Relaxed structures: CdGaSe2Br

In CdGaSe2Br, every Cd atom was replaced by Mn or Hg. Each began in the structure of CdGaSe2Br, and the atoms and the lattice relaxed within its symmetry.

HgGaSe2Br (P2/m), held on the lattice of CdGaSe2Br, relaxed in PBEsol (VASP):
{"group": "P2/m", "cell": {"a": 4.482, "b": 3.685, "c": 8.082, "beta": 99.42}, "sites": [["Br", "1a", 0, 0, 0], ["Ga", "1g", 0.5, 0, 0.5], ["Hg", "1e", 0.5, 0.5, 0], ["Se", "2n", 0.3365, 0.5, 0.6726]]}
